Relaxed point defects in BeGeSb2 (I-42d)

Each is one defect in a periodic cell, named by the atoms that it adds and removes. Nearby atoms may have rearranged, and its site needn't be the most stable one. Unless it was free, the lattice is the bulk crystal's, which may come from another functional.

One interstitial Li atom (Be32Ge32LiSb64, charge +1), relaxed in r2SCAN+rVV10:
129
Lattice="11.6911 11.6911 0 -11.6911 11.6911 0 0 11.6911 11.744" pbc="T T T"
Ge -2.92 8.757 0.002
Ge 2.919 8.762 0.005
Be 0.004 11.704 -0.001
Be 5.831 11.715 0.001
Ge 2.92 14.606 0.008
Ge 8.772 14.604 0.003
Sb -1.282 4.385 1.449
Sb -1.283 10.229 1.448
Sb 4.558 10.231 1.449
Sb 4.574 16.071 1.441
Sb -1.299 21.947 1.434
Sb -4.562 7.305 1.484
Sb 1.276 7.306 1.484
Sb -7.117 10.237 1.455
Sb 1.284 13.145 1.487
Sb 7.128 13.149 1.48
Sb -10.408 13.157 1.48
Sb -4.562 13.152 1.49
Sb -1.294 16.045 1.459
Sb -7.132 16.074 1.45
Sb -4.575 18.995 1.488
Li -1.42 18.985 1.457
Sb 1.374 18.998 1.479
Be -0.005 2.936 2.931
Ge 2.913 5.834 2.934
Be -5.848 8.777 2.933
Be -0.006 8.783 2.933
Be 5.836 8.789 2.937
Ge -2.924 11.681 2.937
Ge 2.924 11.683 2.944
Be -5.871 14.613 2.931
Be 0.003 14.613 2.944
Be 5.845 14.623 2.931
Ge 8.767 17.53 2.936
Be 0.022 20.478 2.933
Ge 2.912 23.372 2.927
Ge -2.976 17.472 2.998
Ge 2.954 17.504 2.965
Ge -2.937 23.38 2.953
Sb -1.461 7.482 4.401
Sb -4.388 10.043 4.401
Sb 1.459 10.043 4.401
Sb -7.321 13.313 4.406
Sb -1.464 13.319 4.409
Sb 4.392 13.325 4.404
Sb -4.437 15.848 4.449
Sb -10.236 15.888 4.403
Sb 1.462 15.878 4.405
Sb 7.305 15.89 4.398
Sb -7.312 19.168 4.397
Sb -1.46 19.153 4.432
Sb 4.396 19.172 4.414
Sb -4.391 21.733 4.407
Sb 1.457 21.739 4.405
Sb -1.459 25.02 4.404
Be -2.919 8.783 5.864
Be 2.93 8.786 5.865
Ge 0.007 11.683 5.876
Be -8.771 14.627 5.867
Be -2.913 14.618 5.881
Be 2.935 14.625 5.87
Be 8.769 14.63 5.866
Ge -5.86 17.539 5.891
Ge 0.022 17.512 5.891
Ge 5.855 17.525 5.879
Be -2.923 20.481 5.873
Be 2.921 20.468 5.865
Ge -5.844 23.374 5.88
Ge -0.004 23.376 5.874
Ge 5.843 23.369 5.872
Ge -0.001 29.222 5.872
Sb -1.642 10.228 7.35
Sb -4.216 13.15 7.324
Sb 1.645 13.154 7.321
Sb -10.046 18.998 7.314
Sb -4.2 18.996 7.325
Sb 1.649 18.999 7.33
Sb 7.491 19.002 7.322
Sb 4.191 21.921 7.347
Sb -4.2 24.845 7.322
Sb 1.638 24.842 7.32
Sb -7.495 16.067 7.36
Sb -1.641 16.071 7.362
Sb 4.206 16.075 7.355
Sb -7.485 21.917 7.356
Sb -1.64 21.92 7.359
Sb -1.643 27.765 7.352
Ge 0.016 8.777 8.795
Be -2.918 11.711 8.796
Be 2.928 11.71 8.801
Ge 0.004 14.605 8.808
Ge 5.843 14.606 8.803
Be -2.926 17.548 8.809
Be 2.924 17.547 8.811
Be 8.76 17.543 8.803
Be -8.776 17.553 8.802
Ge -0.003 20.448 8.81
Ge 5.822 20.441 8.792
Ge -5.839 20.456 8.806
Be -2.929 23.395 8.807
Be 2.911 23.393 8.805
Ge -0.01 26.291 8.803
Ge 5.839 26.297 8.815
Sb 7.257 22.132 10.229
Sb -1.463 12.971 10.27
Sb -4.383 16.246 10.277
Sb 1.462 16.249 10.275
Sb -7.299 18.808 10.26
Sb -1.462 18.809 10.275
Sb 4.381 18.813 10.284
Sb -10.224 22.106 10.269
Sb -4.38 22.094 10.279
Sb 1.457 22.093 10.276
Sb -7.301 24.659 10.274
Sb -1.461 24.654 10.275
Sb 4.369 24.662 10.272
Sb -4.389 27.94 10.269
Sb 1.463 27.928 10.262
Sb -1.459 30.521 10.252
Be 0.013 11.716 11.731
Be 0.004 17.549 11.741
Be 5.849 17.542 11.74
Be -5.837 17.555 11.738
Ge -8.731 20.478 11.713
Ge 8.714 20.503 11.687
Be -5.835 23.401 11.741
Ge -8.764 26.297 11.739
Ge -2.937 26.289 11.729
Be 0.037 29.225 11.733
